Relaxed structures: amorphous Al95Sr5 oxynitride with 33% N

A learned potential made each cell by melting and quenching, and DFT then relaxed it at 0 K.

A cell of the glass, with its volume free (Al43N19O38Sr2), relaxed in r2SCAN+rVV10:
102
Lattice="10.5684 0 0 0 10.5684 0 0 0 10.5684" pbc="T T T"
O 8.182 3.436 0.004
Al 7.676 7.11 0.15
O 7.658 8.9 0.226
N 2.712 9.952 0.199
Al 10.449 2.129 0.324
N 9.294 6.33 0.327
Al 4.273 9.138 0.262
O 3.933 7.346 0.499
Al 2.642 1.1 0.723
Al 5.366 6.32 0.665
Al 7.846 1.822 0.848
N 4.29 2.028 0.861
Al 8.952 4.63 1.08
Al 3.814 3.807 1.203
O 10.56 3.802 1.25
Al 1.468 4.82 1.31
O 10.561 8.996 1.347
N 9.446 1.207 1.484
O 5.42 9.888 1.466
O 5.229 4.822 1.563
Al 10.215 7.286 1.656
N 6.623 7.089 1.762
Al 6.844 8.926 1.844
O 1.082 6.368 1.958
Al 5.186 0.997 2.209
O 1.908 1.045 2.311
O 6.761 1.919 2.285
O 2.564 4.051 2.442
Al 9.757 10.247 2.415
N 8.126 4.559 2.775
Al 6.492 5.637 2.934
O 8.131 9.563 2.883
O 9.25 7.249 3.092
Sr 0.533 2.611 3.415
Al 7.521 2.931 3.573
Al 2.337 0.027 3.672
N 4.401 0.49 3.738
Sr 2.744 6.545 3.729
O 0.278 10.331 3.889
Al 8.991 5.747 3.994
O 2.905 8.958 3.969
O 5.13 5.73 4.093
Al 7.994 8.235 4.141
O 8.826 2.207 4.43
O 6.153 8.488 4.353
O 7.461 6.41 4.594
Al 4.549 9.247 4.703
O 6.322 3.439 4.758
O 10.332 5.757 5.095
Al 4.724 4.342 5.151
O 2.334 1.162 5.295
Al 4.148 1.175 5.34
O 2.992 4.573 5.281
Al 5.92 6.89 5.465
Al 10.31 9.889 5.54
N 9.037 8.539 5.579
O 4.236 7.56 5.698
O 0.393 3.27 5.799
Al 9.328 2.401 6.074
O 4.686 2.612 6.215
Al 10.41 7.158 6.192
Al 1.581 4.543 6.35
O 4.616 10.3 6.268
O 0.798 8.712 6.414
Al 1.288 1.879 6.541
O 5.693 5.067 6.608
N 10.315 0.853 6.651
Al 6.487 3.379 6.681
O 1.593 6.327 6.749
Al 3.146 7.216 7.003
O 6.606 7.607 7.058
N 8.156 3.135 7.241
Al 8.229 8.386 7.214
N 2.19 3.142 7.627
Al 3.921 2.702 7.818
O 9.522 7.135 7.819
O 2.92 8.869 7.762
Al 4.213 10.049 7.977
Al 1.21 8.717 8.117
N 8.184 9.896 8.181
Al 9.672 0.327 8.328
N 4.058 6.462 8.38
Al 5.399 5.167 8.458
Al 5.593 7.599 8.534
O 4.135 1.125 8.619
N 5.369 3.398 8.695
Al 8.995 3.41 8.831
N 10.499 4.492 8.956
O 0.424 9.949 9.091
Al 10.297 6.293 9.246
N 5.322 9.256 9.226
O 9.675 1.809 9.307
Al 1.554 3.686 9.274
Al 7.033 9.978 9.517
N 6.383 6.308 9.64
N 1.24 7.46 9.559
Al 5.267 1.954 9.837
Al 2.844 6.513 9.824
O 6.771 1.061 10.201
O 1.551 2.184 10.358
N 2.646 4.746 10.429
Al 1.138 9.136 10.566

A cell of the glass, with its volume free (Al42N18O38Sr2), relaxed in r2SCAN+rVV10:
100
Lattice="10.4386 0 0 0 10.4386 0 0 0 10.4386" pbc="T T T"
O 7.441 4.987 0.016
Al 0.874 7.725 0.042
N 4.347 0.598 0.149
O 7.165 10.025 0.151
Al 7.56 3.293 0.329
Al 6.014 6.26 0.326
O 4.948 7.974 0.336
N 1.405 1.629 0.492
O 7.522 7.292 0.492
Al 2.909 5.3 0.747
Al 5.475 9.621 0.75
Al 8.365 8.806 0.764
O 5.934 2.948 1.031
O 8.935 3.075 1.387
O 4.691 5.389 1.411
Al 2.995 1.313 1.465
Al 0.007 2.073 1.595
N 10.054 0.274 1.807
O 0.947 7.941 1.902
Al 4.886 3.739 2.208
O 1.987 5.415 2.308
N 3.31 2.892 2.364
O 5.447 9.341 2.45
Al 0.958 9.606 2.495
O 2.61 10.289 2.523
O 8.42 8.774 2.585
Al 9.301 4.161 2.822
N 9.465 5.919 2.815
O 0.377 3.19 2.914
Al 0.714 6.54 3.041
Sr 4.103 7.371 3.029
O 7.379 0.967 3.096
Al 8.841 0.02 3.204
Al 2.008 3.842 3.183
Al 8.295 7.157 3.421
Al 6.069 10.433 3.583
N 6.552 6.541 3.85
O 5.591 3.691 3.851
O 4.648 0.906 4.089
O 0.44 9.508 4.184
Al 3.093 0.067 4.251
O 8.266 3.812 4.278
Al 6.76 4.859 4.56
O 1.776 1.167 4.65
O 3.694 5.825 4.73
O 9.216 0.936 4.815
N 1.096 6.768 4.817
Al 5.099 2.376 4.93
O 1.737 4.042 4.96
O 6.507 9.569 5.082
O 8.492 7.668 5.175
Al 8.22 2.33 5.291
Al 6.746 7.796 5.259
Al 1.27 8.43 5.412
N 3.038 9.091 5.393
Al 0.325 0.415 5.49
Al 1.934 2.518 5.723
Al 2.171 5.612 5.821
N 6.557 1.909 5.99
O 3.672 2.422 6.021
Al 4.779 5.828 6.048
Sr 9.476 5.713 6.208
Al 6.621 0.141 6.533
N 6.405 4.86 6.456
O 0.579 1.871 6.622
N 5.512 7.502 6.617
O 0.272 9.42 6.703
Al 4.23 8.89 6.766
O 8.637 3.057 6.947
O 3.518 5.185 7.093
O 4.971 0.087 7.215
O 1.098 5.717 7.334
Al 4.129 1.641 7.521
Al 6.748 3.131 7.498
O 7.816 10.01 7.721
Al 6.477 6.323 7.77
Al 9.93 2.344 7.94
Al 9.614 9.507 8.125
O 8.142 6.518 8.218
O 2.658 1.258 8.449
N 5 2.939 8.403
O 3.575 8.79 8.438
Al 4.138 4.544 8.61
O 0.432 3.497 8.842
N 9.756 0.791 8.944
Al 1.244 5.29 9.038
N 5.203 6.011 9.095
Al 7.929 0.575 9.275
N 7.245 2.224 9.297
Al 3.923 7.364 9.444
Al 3.066 10.214 9.423
Al 1.844 2.608 9.497
N 2.748 4.145 9.762
Al 8.612 6.268 9.894
N 9.734 8.756 9.915
Al 5.444 2.063 9.983
O 10.345 6.066 10.038
N 2.367 6.694 10.076
O 1.723 9.469 10.261
Al 0.263 0.08 10.39

A cell of the glass, with its volume free (Al43N19O38Sr2), relaxed in r2SCAN+rVV10:
102
Lattice="10.4434 0 0 0 10.4434 0 0 0 10.4434" pbc="T T T"
Al 1.667 5.863 0.105
N 1.315 2.552 0.234
Al 9.044 9.648 0.184
Al 5.158 3.12 0.315
Al 10.147 3.518 0.345
N 7.755 5.614 0.341
Al 3.778 0.404 0.577
O 2.099 10.288 0.648
Al 9.153 6.63 0.75
Al 0.506 0.91 0.784
O 0.081 5.365 0.911
O 5.177 4.786 1.047
O 5.731 7.59 1.074
Al 1.361 8.72 1.181
N 4.088 2.084 1.342
O 9.469 2.185 1.303
O 2.629 4.94 1.304
O 4.938 9.822 1.373
Al 6.442 6.008 1.454
N 10.238 9.771 1.643
Al 2.349 2.988 1.653
Al 4.006 5.146 2.379
O 8.863 7.372 2.412
Al 4.782 8.409 2.43
O 7.476 0.423 2.591
N 1.086 7.44 2.564
Al 8.466 1.794 2.671
O 1.106 3.68 2.767
Al 0.788 5.454 2.846
O 4.028 6.804 2.894
O 2.302 1.568 3.024
Al 10.107 8.596 3.089
Al 4.067 1.866 3.174
N 6.55 5.765 3.328
O 3.342 9.124 3.289
O 7.49 3.118 3.47
Al 8.35 6.189 3.642
N 4.215 3.76 3.659
O 9.633 4.994 3.66
Al 2.544 7.482 3.727
O 5.94 8.646 3.834
Al 1.021 2.345 3.9
Al 6.505 10.355 3.885
Al 6.067 4.076 3.991
N 9.731 1.901 4.146
O 2.075 5.642 4.116
O 4.911 0.698 4.17
Al 8.908 3.544 4.539
Al 6.282 7.119 4.712
Al 2.951 4.37 4.962
N 10.192 9.142 4.952
Al 3.863 9.697 4.989
O 7.661 0.155 5.223
Al 9.435 0.433 5.241
N 8.032 6.844 5.292
O 1.869 2.984 5.358
N 2.751 8.061 5.477
O 2.435 0.237 5.688
O 6.109 3.931 5.726
O 8.614 4.169 6.101
Al 9.188 7.967 6.106
Al 1.395 9.148 6.087
N 5.461 6.664 6.287
Al 3.553 6.741 6.4
Al 2.564 1.797 6.473
N 5.264 9.705 6.53
O 3.105 5.07 6.554
Al 7.23 5.328 6.579
Al 7.095 10.264 6.833
O 9.809 0.855 6.86
O 4.242 2.014 6.938
Al 5.854 2.906 7.144
O 0.024 7.282 7.173
Sr 0.142 4.792 7.289
O 8.096 8.826 7.312
Al 5.351 8.12 7.409
Al 4.859 0.53 7.827
N 6.611 1.321 7.839
O 1.659 2.021 7.979
O 8.114 6.013 8.044
O 3.691 7.626 8.002
N 1.347 9.48 7.973
O 6.432 4.276 8.13
Al 0.429 0.642 8.177
Al 7.929 7.643 8.714
Al 0.412 8.04 8.744
Sr 4.543 5.593 9.03
O 6.175 7.883 8.961
Al 2.84 8.901 8.958
O 1.849 4.856 9.125
Al 2.312 3.128 9.256
O 9.351 3.743 9.252
Al 7.79 4.567 9.306
N 4.248 10.11 9.338
O 4.065 3.239 9.36
Al 7.276 1.289 9.547
O 10.031 0.481 9.71
N 9.365 7.938 9.868
N 1.805 7.666 10.084
N 7.368 10.074 10.17
O 6.82 2.777 10.328
Al 5.846 9.095 10.393

A cell of the glass, with its volume free (Al40N18O36Sr3), relaxed in r2SCAN+rVV10:
97
Lattice="10.3176 0 0 0 10.3176 0 0 0 10.3176" pbc="T T T"
Al 8.371 0.386 0.141
O 5.96 7.749 0.249
Al 3.917 0.285 0.295
Al 6.694 5.996 0.339
O 9.927 1.333 0.358
N 2.096 3.293 0.386
Sr 9.12 3.637 0.536
Al 1.366 1.507 0.552
O 8.538 6.082 0.587
N 0.678 8.134 0.644
N 5.532 4.214 0.667
Al 6.243 2.513 0.906
O 3.384 6.905 1.029
O 4.674 1.638 1.232
O 3.802 9.358 1.482
Al 4.828 7.836 1.599
O 7.988 10.138 1.717
Al 1.81 7.379 1.856
O 1.787 0.876 2.141
O 7.518 2.717 2.071
Al 1.589 4.067 2.111
O 6.22 6.279 2.099
Al 5.32 4.812 2.423
Sr 8.165 7.946 2.429
O 1.539 5.783 2.569
O 10.275 3.601 2.73
Al 2.68 9.865 2.827
Al 4.039 2.069 2.888
Sr 9.617 0.91 3.105
O 2.781 3.296 3.147
O 5.256 8.386 3.264
N 1.954 8.287 3.447
N 5.24 3.319 3.601
O 4.246 5.699 3.609
Al 6.985 2.854 3.713
N 3.83 0.583 3.971
Al 9.576 4.369 4.178
O 9.833 6.108 4.17
Al 1.364 6.48 4.312
O 9.486 8.815 4.252
O 7.781 4.302 4.37
Al 4.859 7.076 4.422
O 7.703 1.526 4.509
Al 3.691 4.2 4.469
Al 4.918 9.599 4.529
Al 0.856 9.023 4.8
O 1.248 0.398 5.105
O 2.224 5.072 5.079
O 6.51 6.996 5.058
Al 2.842 1.04 5.483
Al 9.329 7.357 5.474
O 4.054 8.251 5.485
O 10.285 3.489 5.567
Al 6.947 5.314 5.573
O 6.269 9.805 5.629
O 3.285 2.897 5.868
N 0.854 7.532 5.87
Al 7.259 0.936 6.041
Al 1.609 3.885 6.282
N 5.371 4.898 6.432
O 8.37 5.957 6.365
Al 6.653 8.23 6.386
O 8.369 8.524 6.554
Al 4.777 3.287 7.021
N 3.318 0.19 7.075
O 8.62 1.404 7.124
N 6.046 1.895 7.095
Al 9.773 2.782 7.163
Al 3.682 8.595 7.258
O 1.275 5.12 7.51
Al 1.031 6.885 7.538
N 5.426 7.904 7.746
N 1.216 2.579 7.767
Al 1.703 0.793 8.044
Al 4.716 0.973 8.029
Al 5.203 5.963 7.994
Al 8.468 5.624 8.097
Al 9.173 8.844 8.113
Al 7.498 2.381 8.231
O 0.411 9.785 8.214
N 8.686 3.8 8.26
N 9.693 7.048 8.446
N 2.429 7.826 8.47
O 4.217 2.585 8.669
N 3.725 5.186 8.913
O 6.802 5.811 8.857
Al 1.617 4.123 8.984
Al 6.249 8.82 9.207
N 7.899 9.523 9.154
O 5.1 10.214 9.372
Al 1.427 9.049 9.564
Al 2.773 6.491 9.718
N 2.305 0.385 9.764
O 7.263 1.872 9.922
Al 3.984 3.758 10.034
O 1.124 5.599 10.021
Al 10.056 6.771 10.206

A cell of the glass, with its volume free (Al43N19O38Sr2), relaxed in r2SCAN+rVV10:
102
Lattice="10.5258 0 0 0 10.5258 0 0 0 10.5258" pbc="T T T"
O 2.691 9.037 0.038
Al 7.591 6.363 0.093
O 5.755 9.83 0.108
Al 3.277 5.307 0.352
N 1.476 4.85 0.496
O 9.647 2.805 0.615
Al 0.957 3.033 0.578
N 4.354 3.854 0.617
N 8.249 8.127 0.564
Al 4.043 10.077 0.728
Al 1.119 9.027 0.827
Sr 6.918 1.814 1.129
O 5.839 6.467 1.183
N 0.584 7.299 1.208
Al 6.967 9.179 1.303
Al 5.846 4.702 1.427
O 4.439 1.038 1.594
O 8.57 5.826 1.69
Al 3.659 2.539 1.777
O 3.35 6.375 1.834
Al 9.393 7.402 1.809
Al 1.622 6.031 1.998
O 0.638 10.287 2.015
O 7.96 10.465 1.974
N 1.808 2.445 2.11
O 3.914 9.005 2.327
Al 4.838 7.386 2.392
Al 9.492 10.246 2.712
O 6.414 8.37 2.787
N 6.567 3.898 2.874
Al 7.986 4.998 3.113
Al 1.106 1.141 3.323
N 9.491 8.416 3.406
O 3.886 3.197 3.485
Al 2.158 3.556 3.603
O 1.885 5.305 3.631
O 9.492 4.394 3.815
N 9.798 1.096 3.95
Al 7.7 8.165 4.012
Al 3.381 9.385 3.992
O 4.67 6.698 4.112
Al 5.51 3.289 4.249
O 2.132 7.964 4.336
O 2.17 0.13 4.39
N 7.706 6.326 4.436
Al 2.983 6.394 4.563
O 1.137 2.722 4.689
Al 9.906 2.88 4.695
Al 0.335 8.069 4.666
O 6.132 1.765 4.92
O 7.635 9.691 5.003
Al 6.036 6.107 5.221
Al 9.205 0.031 5.344
N 4.619 9.541 5.271
Al 6.066 0.118 5.412
Al 9.137 5.468 5.378
O 0.161 6.536 5.636
N 5.432 4.444 5.678
O 0.129 9.514 5.715
O 9.214 3.745 6.119
Al 1.704 10.421 6.166
O 2.9 5.816 6.262
O 6.296 7.369 6.55
O 8.776 0.953 6.721
Al 5.207 8.811 6.8
Al 4.147 4.578 6.94
O 1.786 1.414 7.04
Sr 7.064 2.791 6.998
O 8.523 5.85 7.048
Al 1.287 6.028 7.038
N 6.191 10.313 7.426
O 0.69 4.451 7.588
Al 7.762 7.282 7.695
N 1.886 9.51 7.798
Al 1.615 2.953 7.899
O 3.238 3.487 7.883
Al 9.456 4.622 7.938
Al 8.012 10.387 7.854
N 8.89 8.708 8.015
O 4.306 8.084 8.081
Al 0.26 8.672 8.188
O 5.221 4.995 8.337
N 1.156 7.059 8.549
Al 2.16 0.584 8.714
O 8.883 3.149 8.738
Al 5.096 6.684 8.86
Al 2.726 8.111 8.928
Al 5.472 0.423 9.04
O 6.767 7.037 9.141
O 5.904 2.123 9.152
O 3.759 0.467 9.465
N 1.045 1.984 9.47
N 8.38 0.465 9.571
Al 9.668 1.742 9.55
Al 5.444 3.727 9.605
N 9.324 5.622 9.612
O 3.58 6.55 9.718
O 0.145 9.35 9.917
Al 8.916 9.274 9.874
Al 0.459 6.173 10.084
Al 8.703 4.088 10.329
N 6.95 4.391 10.514

A cell of the glass, with its volume free (Al42N18O38Sr2), relaxed in r2SCAN+rVV10:
100
Lattice="10.4175 0 0 0 10.4175 0 0 0 10.4175" pbc="T T T"
Al 3.365 8.971 0.144
N 4.895 7.742 0.244
O 4.292 0.168 0.283
O 2.07 2.386 0.358
Al 4.768 5.846 0.408
Al 1.386 4.237 0.466
Al 4.442 1.879 0.686
Al 7.286 0.596 0.914
O 7.893 4.3 0.864
O 7.547 7.109 0.912
O 6.184 1.981 1.043
Al 2.022 6.784 1.04
N 10.238 9.124 1.019
Al 10.197 0.6 1.066
O 3.207 5.363 1.121
O 0.617 5.773 1.093
N 8.771 1.736 1.449
Al 6.118 8.134 1.509
Al 8.722 8.301 1.618
Al 6.597 3.516 1.823
O 5.533 4.919 1.789
N 2.589 8.278 2.003
N 7.281 9.499 1.967
Al 2.086 2.191 2.192
N 3.9 2.643 2.393
N 0.986 0.769 2.519
O 1.308 3.78 2.456
Al 1.083 9.244 2.477
Al 4.018 4.582 2.681
Sr 9.312 5.172 2.745
O 9.088 7.397 3.061
O 5.399 7.59 3.065
Al 8.495 2.08 3.315
Al 3.575 7.626 3.473
O 5.586 0.433 3.649
N 6.91 2.931 3.55
N 3.174 5.795 3.822
Al 7.14 9.983 3.767
Al 4.999 2.189 3.872
Al 1.733 4.732 3.948
O 8.632 0.489 4.042
Al 0.058 0.656 4.221
N 0.336 9.144 4.202
O 9.838 2.668 4.363
O 7.348 5.575 4.421
Al 6.459 7.043 4.397
O 4.85 3.978 4.634
Al 9.29 8.113 4.636
O 7.487 8.505 4.758
O 0.332 5.418 4.875
N 3.397 8.887 4.895
Al 6.611 4.106 4.962
Al 4.588 10.266 5.001
O 3.958 1.47 5.244
N 2.045 3.56 5.399
Al 1.669 9.408 5.41
O 1.28 0.74 5.545
Al 0.204 3.703 5.614
Al 3.586 4.741 5.812
O 5.402 7.137 5.764
Al 2.471 1.93 6.12
O 5.929 10.137 6.106
O 9.544 7.371 6.217
Al 0.892 6.678 6.292
Al 3.52 7.807 6.537
O 6.894 3.528 6.633
N 2.803 6.143 6.699
O 1.602 8.322 6.74
Al 6.047 8.511 6.687
O 9.711 3.616 7.107
O 8.62 0.95 7.241
Al 8.251 2.614 7.338
O 4.416 4.004 7.314
O 0.588 5.901 7.837
N 2.518 1.833 7.938
Al 8.843 7.448 7.897
N 4.561 8.511 7.871
O 7.153 8.049 7.968
Al 5.954 3.972 8.341
Sr 5.258 0.517 8.376
Al 3.325 3.328 8.546
Al 9.897 4.772 8.509
Al 2.212 6.174 8.482
O 9.737 8.872 8.629
Al 8.941 0.07 8.689
N 8.651 5.951 8.854
Al 5.597 7.462 8.932
O 7.631 3.034 8.973
O 2.349 4.588 9.299
N 5.842 5.576 9.347
Al 1.6 1.252 9.367
O 4.737 2.864 9.55
O 7.497 0.124 9.677
O 10.203 1.035 9.67
N 2.115 7.493 9.766
Al 0.711 8.716 9.769
O 10.266 3.742 9.937
O 1.925 10.028 9.892
Al 7.547 5.739 10.182
Al 8.752 2.941 10.41
